Relaxed structures from a DFT study of interstitial O near the interface of amorphous Al2O3 on amorphous InGa3Zn2O8

They can include metastable forms and reference structures, such as a clean host or a free molecule. Learned potentials proposed many of the starting structures, and made any amorphous part.

A periodic cell (Al52Ga30In10O158Zn20), relaxed in r2SCAN:
270
Lattice="11 0 0 0 11 0 0 0 25.3497" pbc="T T T"
Ga 8.377 3.97 0.183
O 7.841 9.389 0.255
In 2.466 3.929 0.357
O 0.098 10.154 0.411
Zn 3.576 0.755 0.7
O 5.623 7.121 0.671
Zn 7.521 0.362 0.752
Ga 9.586 9.196 0.931
Ga 5.537 5.176 0.974
Ga 3.524 7.286 0.985
O 1.585 7.734 1.14
O 5.784 3.189 1.192
O 3.681 5.411 1.186
O 8.998 5.51 1.164
In 10.983 6.327 1.44
O 8.88 2.889 1.596
Zn 10.805 3.116 1.623
O 0.325 1.29 1.725
O 3.021 2.373 1.676
Zn 1.454 9.646 1.662
O 3.283 10.151 1.702
O 6.191 0.368 2.192
O 8.912 10.669 2.178
O 0.838 4.57 2.296
O 9.81 7.913 2.378
Ga 5.974 2.112 2.63
O 3.945 7.835 2.747
O 5.993 5.519 2.811
Zn 8.287 6.462 2.767
Ga 10.318 0.5 3.048
O 7.216 8.035 3.094
Zn 8.586 3.717 3.276
Ga 2.774 2.071 3.433
Ga 5.605 7.295 3.366
Ga 3.823 9.93 3.426
O 0.383 9.945 3.525
In 7.253 10.052 3.484
O 0.877 6.793 3.802
O 7.227 2.462 3.95
O 4.604 2.598 3.874
Zn 4.713 4.619 3.897
Ga 10.697 8.225 3.977
O 2.866 0.415 4.131
Ga 1.249 4.867 4.079
Zn 2.742 7.196 4.241
O 9.968 1.878 4.285
O 8.679 5.281 4.301
O 5.374 9.801 4.404
O 1.72 3.006 4.575
O 3.063 5.289 4.67
O 2.902 8.954 4.992
O 8.558 10.695 4.997
Zn 1.562 10.419 5.079
Ga 8.284 1.544 5.211
O 5.131 7.257 5.178
Ga 5.447 2.501 5.568
O 5.859 4.31 5.622
O 10.059 8.082 5.662
Zn 10.673 2.949 5.836
O 0.485 4.756 5.811
Ga 4.551 8.884 5.961
O 6.616 1.216 6.15
In 7.774 5.019 6.214
Zn 4.761 5.897 6.422
O 8.726 2.909 6.489
In 2.4 3.901 6.541
Zn 10.716 6.377 6.594
O 4.008 2.471 6.749
In 9.084 9.612 6.722
O 0.577 10.347 6.688
O 4.486 10.471 6.999
O 7.06 9.202 7.257
O 0.919 2.501 7.435
Ga 6.264 10.844 7.366
O 9.152 5.795 7.483
O 1.304 7.092 7.479
Zn 1.515 0.642 7.743
O 6.281 6.037 7.658
O 3.601 5.124 7.754
O 4.182 8.068 7.78
Ga 0.842 8.794 7.758
O 8.862 0.303 8.08
Ga 4.42 1.943 8.457
In 8.007 2.234 8.463
O 10.104 8.911 8.496
O 6.094 1.171 8.717
Zn 2.855 6.744 8.705
Ga 3.831 9.798 8.685
In 6.155 7.846 8.789
O 3.115 0.77 8.907
Ga 5.425 4.854 8.945
O 2.007 9.541 8.927
O 7.103 4.015 9.074
Ga 0.344 2.758 9.216
Zn 8.758 5.146 9.241
O 9.619 3.239 9.521
O 0.236 0.903 9.726
O 4.487 3.319 9.669
O 5.438 9.703 9.661
O 1.61 3.968 9.812
Ga 9.59 10.938 9.778
Ga 9.496 7.927 9.924
O 4.846 6.32 9.972
O 7.772 7.338 9.986
Zn 1.884 0.06 10.376
O 10.059 6.245 10.357
Zn 6.278 0.237 10.569
O 8.193 0.99 10.568
O 2.11 6.95 10.628
Ga 3.07 3.361 10.831
O 9.803 9.487 11.002
In 0.75 5.426 11.157
O 2.971 9.832 11.343
O 2.447 1.774 11.549
In 9.125 2.575 11.652
Zn 7.854 6.306 11.735
Ga 4.44 6.373 11.775
Ga 2.204 8.306 11.912
O 10.983 3.526 11.971
O 5.311 1.028 12.067
O 3.523 4.685 12.053
O 8.229 4.456 12.156
O 6.091 6.889 12.421
Zn 3.666 0.184 12.539
O 10.294 1.093 12.838
Ga 1.076 1.567 12.825
Ga 9.861 9.104 12.848
O 3.504 7.479 12.988
O 8.518 7.827 12.968
O 0.642 8.331 13.011
O 0.613 5.643 13.279
Ga 6.184 1.859 13.414
O 1.965 0.083 13.53
Ga 6.757 8.232 13.544
O 8.03 2.108 13.631
O 5.993 3.673 13.667
Al 0.053 4.048 13.683
Zn 4.116 4.134 13.773
Al 7.832 4.08 13.839
O 6.593 10.03 13.782
O 1.292 2.865 14.088
Al 0.717 7.05 14.279
O 9.728 10.021 14.435
Ga 9.455 0.94 14.595
O 9.559 4.016 14.609
O 7.52 5.595 14.799
Al 3.763 7.496 14.834
O 4.231 5.698 15.024
O 5.535 1.352 15.126
O 5.799 7.607 15.096
O 3.385 9.301 15.095
Al 2.023 10.475 15.16
O 2.11 6.772 15.265
O 10.359 7.275 15.344
Al 6.506 10.837 15.32
O 3.319 3.42 15.511
Al 5.904 5.78 15.631
Al 8.799 6.482 15.744
O 8.101 0.354 15.929
O 10.57 1.892 15.901
Al 1.47 2.498 15.861
Al 2.581 5.116 15.889
Al 9.978 8.994 15.94
O 2.326 0.955 16.059
O 8.303 8.212 16.094
O 0.697 9.662 16.062
Al 4.822 2.685 16.177
O 0.881 4.265 16.161
Al 9.889 3.559 16.414
O 5.867 4.11 16.485
O 5.777 9.802 16.519
Al 6.63 8.211 16.739
Al 4.108 9.369 16.734
O 9.057 5.168 16.939
O 8.173 2.848 16.955
O 4.116 7.651 16.993
O 6.754 6.364 17.18
Al 7.395 4.393 17.364
Al 8.071 1.191 17.5
O 2.723 5.307 17.629
O 4.393 1.926 17.671
O 2.948 10.188 17.654
O 1.625 2.512 17.837
Al 1.197 9.612 17.8
Al 2.764 1.011 17.945
Al 2.967 6.982 18.145
Al 1.267 4.335 18.236
O 1.49 7.935 18.218
O 10.285 9.104 18.151
O 6.637 0.595 18.347
O 10.379 3.443 18.265
O 9.46 0.805 18.532
O 6.954 8.532 18.464
O 0.979 0.189 18.642
Al 0.024 1.796 18.619
O 0.204 5.712 18.616
Al 7.35 6.83 18.927
Al 9.555 5.038 19
Al 10.846 7.422 18.957
O 7.614 4.741 19.088
O 9.087 6.847 19.106
Al 5.225 1.519 19.213
Al 6.489 10.043 19.398
Al 9.579 10.236 19.398
O 4.837 9.334 19.646
O 3.502 0.901 19.687
O 3.582 6.812 19.767
O 1.967 4.243 20.023
O 6.072 2.867 20.122
O 6.066 6.413 20.073
O 0.562 1.87 20.344
O 8.07 10.063 20.255
Al 1.091 0.114 20.532
Al 6.23 4.67 20.498
O 5.799 0.419 20.641
Al 5.028 7.81 20.626
O 2.207 9.702 20.58
O 0.299 7.471 20.671
Al 3.886 10.428 20.708
O 9.827 4.73 20.768
Al 3.055 5.467 20.753
O 10.549 10.286 20.842
Al 1.427 3.063 21.246
O 4.467 4.554 21.319
Al 6.623 1.771 21.48
Al 0.198 5.818 21.523
Al 1.864 8.122 21.519
O 6.384 8.534 21.609
O 1.977 6.258 21.895
O 3.734 8.237 21.87
Al 7.729 9.529 21.913
O 8.326 2.236 21.957
O 7.287 4.816 21.999
Al 8.872 3.985 22.077
O 2.792 2.436 22.234
O 1.168 0.278 22.334
O 0.608 4.082 22.384
O 4.006 10.924 22.528
Al 4.224 3.401 22.645
Al 10.796 10.097 22.678
O 5.714 2.457 22.839
O 9.219 9.057 22.78
O 7.183 0.039 22.881
O 10.229 6.125 22.988
Al 2.587 0.853 23.087
O 0.948 8.653 23.082
O 5.16 6.328 23.28
Al 6.725 5.733 23.418
Al 4.376 7.834 23.431
Al 8.497 1.259 23.468
Al 9.398 7.501 23.638
Al 5.455 10.763 23.568
O 10.068 0.563 23.865
O 9.294 3.909 23.868
Al 0.019 4.507 23.971
O 7.715 7.084 24.04
O 5.474 9.093 24.156
O 4.113 3.52 24.403
Al 1.231 7.624 24.601
O 3.061 7.735 24.573
O 2.093 0.817 24.746
O 7.585 1.906 24.842
Al 5.763 2.598 24.756
O 6.706 4.575 24.819
O 5.158 0.869 24.906
O 1.031 5.694 24.9
O 0.558 3.087 25.072
O 10.342 7.779 25.097
Al 6.69 8.169 25.079
Al 0.38 0.896 25.259

A periodic cell (Al104Ga60In20O317Zn40, charge +2), relaxed in HSE06:
541
Lattice="11 11 0 -11 11 0 0 0 25.3497" pbc="T T T"
Ga -2.617 3.924 0.223
O -3.207 9.345 0.199
O 7.865 9.347 0.222
O 0.228 9.869 0.245
Ga -2.747 14.907 0.166
In 2.667 14.964 0.252
O 0.271 20.869 0.288
In 2.507 3.865 0.415
Zn -3.897 11.174 0.519
Zn -7.418 11.604 0.63
Zn 3.526 11.686 0.642
O -5.391 7.173 0.724
O 5.591 7.22 0.711
Zn 7.572 11.286 0.706
Ga -1.479 9.048 0.926
Ga -5.495 16.289 0.909
Ga -1.431 20.051 0.938
Ga 3.387 7.335 0.967
Ga 5.568 16.24 0.963
Ga 3.436 18.343 0.994
O 3.656 5.465 1.095
O -5.226 14.189 1.138
O 3.7 16.469 1.146
O -2.053 5.452 1.168
In -0.029 6.167 1.224
O 1.481 7.716 1.167
O 5.682 14.153 1.187
O -2.081 16.366 1.16
O 1.489 18.66 1.183
In -0.086 17.171 1.261
O -2.055 2.825 1.609
Zn -0.107 2.859 1.664
O -7.746 10.073 1.728
O 0.191 11.89 1.744
O -7.914 13.264 1.672
O 2.677 13.417 1.718
Zn 0.569 13.733 1.732
O 0.356 0.98 1.751
O 3.211 10.196 1.771
O -2.099 13.973 1.808
Zn -9.584 9.634 1.905
Zn 1.368 9.731 1.876
O 8.99 10.515 2.143
O -2.05 10.372 2.2
O -4.923 11.264 2.19
O 6.304 11.344 2.188
O 0.775 4.446 2.318
O -1.123 7.743 2.323
O -2.724 12.852 2.315
O -1.159 18.743 2.332
Ga -5.226 13.022 2.487
Ga 6.086 13.091 2.595
O 0.329 15.416 2.628
O 3.888 7.845 2.727
O -5.022 16.548 2.748
O -4.993 5.491 2.789
Zn -2.68 6.392 2.799
O -7.058 7.812 2.75
Zn -2.836 17.3 2.761
O -3.747 7.973 3.124
O 7.241 7.986 3.087
Ga 10.291 11.36 3.145
Ga -0.823 11.32 3.204
Zn -2.306 3.657 3.298
Ga -5.38 7.27 3.319
Ga 5.578 7.34 3.285
Ga -7.132 9.877 3.435
Ga -8.216 13.006 3.443
O -3.511 13.292 3.439
Ga 3.816 9.886 3.458
In -3.729 9.986 3.455
In 7.29 9.99 3.476
Ga 2.873 13.044 3.533
Zn -1.445 14.893 3.463
O 0.365 9.83 3.619
O 0.361 20.803 3.596
O 4.674 13.541 3.835
O 0.946 6.713 3.891
O -6.339 13.557 3.871
Zn -6.199 15.621 3.914
Zn 4.792 15.579 3.927
O 0.961 17.723 3.889
Ga -0.295 8.065 3.952
O 7.277 13.442 3.951
Ga -0.323 19.042 3.97
Ga 1.266 4.81 4.065
O -8.121 11.352 4.121
O 2.869 11.375 4.175
Ga 1.292 15.852 4.187
O -0.997 1.826 4.28
O -2.296 5.217 4.331
Zn 2.793 7.138 4.292
O -0.96 12.963 4.297
Zn 2.816 18.152 4.295
O -5.571 9.736 4.389
O 5.404 9.717 4.353
O -2.323 16.274 4.36
O 1.758 2.955 4.569
O 1.8 13.992 4.629
O 3.108 5.206 4.663
O 3.121 16.234 4.666
O 8.636 10.654 4.945
O -2.281 10.766 4.862
O -8.036 8.928 5
O 2.945 8.92 5.015
O -5.877 7.206 5.136
O 5.11 7.201 5.12
Zn -9.4 10.329 5.109
Zn 1.587 10.336 5.132
Ga 8.307 12.496 5.216
Ga -2.657 12.583 5.174
O -0.978 8.036 5.629
Ga 5.501 13.445 5.562
Ga -5.656 13.462 5.623
O -5.062 15.205 5.575
O 5.909 15.253 5.628
O -0.966 19.005 5.654
O 0.512 4.697 5.807
Zn -0.323 2.91 5.884
O -4.389 12.174 5.85
O 0.534 15.701 5.907
Ga -6.392 8.841 5.955
Ga 4.604 8.84 5.957
Zn -0.318 13.932 6.044
O 6.64 12.121 6.095
In -3.192 4.971 6.236
In -3.215 16.018 6.248
Zn 4.77 5.879 6.421
Zn 4.812 16.863 6.418
O -2.254 2.832 6.505
In 2.386 3.894 6.55
O -2.298 13.875 6.486
Zn -0.258 6.346 6.58
In 2.455 14.842 6.596
In -1.821 9.635 6.682
In 9.131 9.572 6.72
O 0.557 10.297 6.71
O 4.07 13.438 6.745
Zn -0.248 17.358 6.663
O 0.59 21.301 6.699
O -7.037 13.443 6.78
O -6.456 10.465 6.939
O 4.548 10.427 6.976
O 7.106 9.161 7.229
O -3.859 9.252 7.155
Ga -4.686 10.871 7.231
Ga 6.315 10.802 7.388
O 0.945 2.482 7.463
O -1.794 5.708 7.476
O 1.313 7.069 7.496
O 0.972 13.46 7.507
O -1.799 16.688 7.505
O 1.366 18.077 7.484
O -4.677 6.043 7.642
O -4.704 16.994 7.632
O 3.612 5.093 7.736
O 3.647 16.099 7.748
O 4.228 8.034 7.771
O -6.746 8.075 7.759
Ga 0.852 8.756 7.811
Zn -9.51 11.606 7.79
Zn 1.492 11.569 7.833
Ga 0.879 19.764 7.791
O -2.066 11.322 8.042
O 8.878 11.248 8.107
O -0.888 8.907 8.513
Ga -6.557 12.931 8.481
Ga 4.471 12.927 8.461
In -2.933 13.231 8.526
In 8.059 13.211 8.507
O -0.866 19.82 8.469
Ga -7.109 9.815 8.638
O -4.846 12.205 8.551
Zn 2.869 6.699 8.725
In -4.792 7.861 8.749
Ga 3.876 9.785 8.657
O 6.147 12.162 8.693
Zn 2.911 17.723 8.721
In 6.186 7.821 8.778
O -8.93 9.538 8.901
O 2.048 9.558 8.898
O -7.827 11.729 8.893
O 3.184 11.739 8.903
Ga 5.466 15.855 8.946
O -3.863 4.005 9.016
Ga -5.535 15.836 8.972
O -3.864 15.004 9.088
Ga 0.378 2.748 9.245
Zn -2.198 5.131 9.252
Ga 0.398 13.74 9.298
Zn -2.206 16.142 9.292
O -1.332 14.219 9.543
O -1.342 3.223 9.552
O -5.491 9.73 9.594
O 5.498 9.703 9.61
O 0.278 0.876 9.707
O 0.289 11.868 9.728
O -6.499 14.308 9.67
O 4.516 14.311 9.657
Ga -1.369 10.921 9.759
Ga 9.605 10.96 9.821
O 1.645 14.972 9.848
O 1.614 3.967 9.857
Ga -1.494 18.918 9.932
O -6.133 6.322 9.952
O 4.868 6.305 9.965
O -3.216 7.338 9.963
Ga -1.498 7.929 9.95
O -3.205 18.284 9.956
O -0.932 6.252 10.377
Zn -9.049 11.045 10.376
Zn 1.983 11.08 10.411
O -0.911 17.253 10.391
Zn -4.673 11.226 10.546
O -2.772 12.001 10.525
O 2.105 6.921 10.641
Zn 6.306 11.246 10.573
O 8.226 12.031 10.575
O 2.141 17.936 10.645
Ga 3.083 3.36 10.848
Ga 3.116 14.359 10.844
O -1.206 9.493 11.01
O -1.204 20.482 10.993
In 0.727 5.411 11.215
In 0.772 16.431 11.183
O -7.986 9.799 11.341
O 3.006 9.792 11.356
O -8.543 12.754 11.517
O 2.456 12.778 11.543
In -1.833 2.61 11.703
Zn -3.156 6.325 11.75
In -1.85 13.572 11.687
Ga 4.453 6.368 11.777
Zn -3.141 17.313 11.765
Ga 4.447 17.382 11.761
Ga 2.208 8.278 11.92
Ga 2.22 19.297 11.927
O 3.58 4.672 12.05
O -5.648 12.023 12.039
O -0.012 14.545 11.982
O 3.579 15.681 12.049
O -0.008 3.56 12.066
O -2.803 4.463 12.14
O 5.336 12.018 12.073
O -2.776 15.448 12.152
O -4.916 6.927 12.405
O 6.093 6.913 12.411
Zn -7.288 11.151 12.534
Zn 3.729 11.108 12.58
O -0.689 1.067 12.817
Ga 1.091 1.533 12.806
O -0.673 12.101 12.849
Ga 1.114 12.554 12.849
Ga -1.135 9.106 12.866
Ga -1.129 20.102 12.855
O 3.512 7.466 12.99
O -2.494 7.853 12.966
O 0.64 8.331 13.008
O 3.508 18.464 12.996
O -2.492 18.853 12.96
O 0.643 19.32 13.002
O 0.668 5.654 13.312
O 0.639 16.641 13.292
Ga -4.797 12.854 13.406
Ga 6.204 12.864 13.418
Ga -4.252 8.248 13.55
O -9.002 11.055 13.508
O 2.012 11.079 13.537
Ga 6.751 8.242 13.55
O -2.953 13.101 13.61
O 8.047 13.106 13.615
O -4.989 14.663 13.679
O 6.011 14.67 13.685
Al 0.071 15.051 13.702
Al -3.162 4.099 13.833
Al 0.152 4.066 13.836
Zn 4.139 4.139 13.785
O -4.427 10.042 13.785
O 6.559 10.032 13.786
Al -3.164 15.085 13.839
Zn 4.141 15.156 13.787
O 1.371 2.8 14.046
O 1.307 13.864 14.087
Al 0.724 7.07 14.298
Al 0.723 18.051 14.286
O -1.27 10.031 14.448
O 9.731 10.025 14.438
O -1.455 4.024 14.596
Ga -1.533 11.947 14.6
Ga 9.459 11.943 14.579
O -1.441 15.024 14.603
O -3.482 5.612 14.799
Al -7.238 7.495 14.837
Al 3.766 7.503 14.837
O -3.48 16.603 14.797
O 4.228 5.708 15.027
O 4.232 16.71 15.039
O -5.206 7.618 15.099
O 5.796 7.612 15.101
O -7.601 9.298 15.094
O 3.411 9.309 15.098
Al -8.96 10.472 15.145
O -5.466 12.362 15.112
O 5.53 12.36 15.119
Al 2.049 10.482 15.172
O 2.119 6.813 15.284
O -0.648 7.29 15.344
Al -4.501 10.847 15.32
Al 6.49 10.841 15.321
O 2.112 17.783 15.276
O -0.649 18.282 15.329
O 3.33 3.435 15.514
O 3.324 14.437 15.512
Al -5.096 5.795 15.635
Al -5.098 16.791 15.633
Al -2.209 6.502 15.744
Al -2.208 17.496 15.743
Al 1.511 2.514 15.821
O -0.429 1.906 15.878
O 0.859 4.294 15.902
Al 2.564 5.133 15.865
O -2.912 11.384 15.913
O 8.084 11.378 15.902
O -0.43 12.909 15.902
Al 1.482 13.523 15.861
Al 2.583 16.128 15.902
Al -1.012 19.995 15.941
Al -1.017 9.002 15.958
O 0.716 9.662 16.043
O -8.668 11.955 16.044
O 0.717 20.651 16.036
O -2.702 8.224 16.096
O 2.328 11.974 16.056
O 0.886 15.284 16.129
O -2.695 19.222 16.091
Al -6.165 13.703 16.168
Al 4.826 13.701 16.172
Al -1.135 3.566 16.378
Al -1.113 14.577 16.402
O -5.223 9.811 16.522
O 5.777 9.803 16.527
O -5.131 15.13 16.485
O 5.866 15.126 16.482
Al -4.373 8.22 16.739
Al 6.636 8.217 16.739
Al -6.888 9.365 16.73
Al 4.112 9.359 16.745
O -1.952 5.183 16.936
O -1.944 16.187 16.937
O -2.831 2.873 16.961
O 4.102 7.646 17.012
O -6.888 7.655 17.014
O -2.83 13.879 16.955
O -4.253 6.379 17.18
O -4.241 17.377 17.175
Al -3.617 4.418 17.36
Al -3.607 15.425 17.362
Al -2.942 12.222 17.477
Al 8.053 12.21 17.469
O 2.658 5.303 17.609
O -8.038 10.201 17.644
O 2.952 10.207 17.638
O 2.712 16.316 17.643
O -6.601 12.948 17.658
O 4.401 12.95 17.667
O 1.635 2.565 17.767
Al 1.204 9.631 17.774
O 1.632 13.536 17.822
Al 1.211 20.623 17.767
Al -8.227 12.03 17.905
Al 2.773 12.035 17.926
Al 2.933 6.977 18.143
O -0.735 9.12 18.091
O -0.721 20.114 18.102
O -0.581 3.476 18.189
O 1.48 7.966 18.235
O -0.606 14.468 18.228
Al 1.253 15.351 18.24
Al 2.958 17.989 18.162
O 1.495 18.965 18.246
Al 1.266 4.34 18.312
O -4.372 11.628 18.334
O 6.631 11.617 18.33
Al 0.016 1.803 18.514
O -4.08 8.543 18.468
O 6.932 8.539 18.465
O -1.551 11.82 18.49
O 9.454 11.811 18.472
O 0.208 5.741 18.578
O -10.013 11.212 18.577
O 0.973 11.203 18.605
Al 0.016 12.81 18.562
O 0.205 16.746 18.578
Al -1.446 5.071 18.936
Al -3.664 6.843 18.928
Al -0.165 7.444 18.942
Al -3.656 17.84 18.931
Al -1.436 16.065 18.962
Al -0.156 18.442 18.954
O -3.412 4.788 19.081
O -1.919 6.873 19.073
O -3.398 15.789 19.087
O -1.914 17.871 19.103
Al 5.234 12.55 19.209
Al -5.773 12.56 19.205
Al -1.457 10.248 19.332
Al 9.541 10.243 19.332
Al -4.532 10.077 19.377
Al 6.466 10.065 19.378
O 4.812 9.357 19.648
O -6.181 9.368 19.663
O -7.5 11.938 19.658
O 3.505 11.931 19.668
O 3.539 6.802 19.773
O 3.563 17.815 19.793
O 1.953 4.25 20.054
O 6.042 6.448 20.078
O -4.925 6.462 20.124
O -4.962 13.934 20.118
O 6.067 13.904 20.132
O 1.927 15.267 20.061
O 0.549 1.891 20.234
O -2.952 10.065 20.22
O 8.049 10.07 20.222
O 0.544 12.886 20.282
Al -9.949 11.147 20.465
Al 1.053 11.142 20.486
Al -4.77 15.715 20.502
Al 6.25 15.701 20.509
Al -6.005 7.844 20.647
Al 4.987 7.834 20.628
O -8.822 9.747 20.593
O 2.179 9.743 20.594
O -5.171 11.488 20.635
O 5.82 11.456 20.623
O -1.133 4.705 20.66
O 0.263 7.498 20.665
Al -7.156 10.472 20.655
Al 3.855 10.464 20.669
O -1.11 15.697 20.69
O 0.285 18.491 20.678
Al 3.012 5.495 20.804
O -0.488 10.306 20.769
Al 3.016 16.487 20.796
O -0.483 21.31 20.766
Al 1.367 3.038 21.217
Al 1.366 14.057 21.238
O 4.441 4.608 21.389
O 4.456 15.588 21.353
Al 0.117 5.833 21.508
Al 1.803 8.143 21.519
Al 6.693 12.802 21.458
Al -4.345 12.863 21.457
Al 0.14 16.829 21.531
Al 1.811 19.145 21.529
O 6.329 8.571 21.619
O -4.702 8.632 21.661
O 1.87 6.241 21.913
O -7.336 8.206 21.889
O 3.663 8.206 21.872
Al -3.303 9.571 21.883
Al 7.684 9.564 21.882
O 1.895 17.241 21.936
O -3.729 4.848 22.036
O 8.358 13.332 21.977
O -2.683 13.362 21.992
O -3.741 15.896 22.019
Al -2.023 4.207 22.141
Al -2.048 15.251 22.15
O -8.257 13.441 22.222
O 2.75 13.432 22.237
O -9.936 11.396 22.267
O 1.065 11.366 22.288
O 0.466 3.956 22.385
O -7.021 10.943 22.462
O 3.979 10.935 22.479
O 0.504 14.972 22.452
Al -0.312 10.144 22.575
Al 4.237 14.328 22.564
Al -6.816 14.378 22.628
Al -0.299 21.163 22.582
O -1.832 9.028 22.709
O -1.825 20.054 22.718
O -1.141 6.01 22.758
O 5.72 13.403 22.822
O -5.314 13.453 22.831
O -1.137 17.037 22.761
O -3.8 11.082 22.887
O 7.195 11.09 22.851
O 0.873 8.797 23.027
Al -8.463 11.824 23.013
Al 2.533 11.81 23.035
O 0.888 19.815 23.043
Al -4.359 5.733 23.436
O 5.052 6.429 23.446
Al -5.546 10.76 23.437
Al -4.382 16.806 23.401
O -5.919 6.389 23.456
Al -1.687 7.448 23.532
Al -6.737 7.895 23.479
Al 4.271 7.954 23.474
Al 5.45 10.839 23.504
Al 8.524 12.345 23.464
Al -2.504 12.358 23.465
Al -1.685 18.473 23.539
O -1.02 11.45 23.851
O 10.024 11.464 23.893
O -1.677 3.752 23.953
O -3.355 7.076 24.024
O -1.714 14.807 23.953
O -3.357 18.114 24.032
Al 0.089 3.949 24.063
O 5.446 9.179 24.139
Al 0.046 14.92 24.112
O -5.59 9.137 24.156
O 4.155 14.494 24.327
O -6.941 14.427 24.394
O 2.939 8.057 24.632
O 2.938 18.994 24.643
O -8.849 11.546 24.676
O 2.089 11.593 24.699
Al -5.269 13.613 24.715
Al 5.781 13.579 24.746
O -4.305 4.558 24.844
Al 1.092 8.38 24.769
O -4.375 15.614 24.789
Al 1.108 19.371 24.782
O -5.743 11.804 24.892
O 5.11 11.884 24.895
O 7.567 12.883 24.867
O -3.409 12.98 24.894
O 0.966 5.137 25.002
O -0.701 7.682 24.989
Al -4.384 8.149 25.016
Al 6.633 8.209 25.039
O -0.674 18.668 24.995
O 0.573 2.583 25.086
O 0.427 13.531 25.105
O 0.947 16.054 25.131
Al 0.438 0.73 25.225
Al 0.334 11.702 25.185
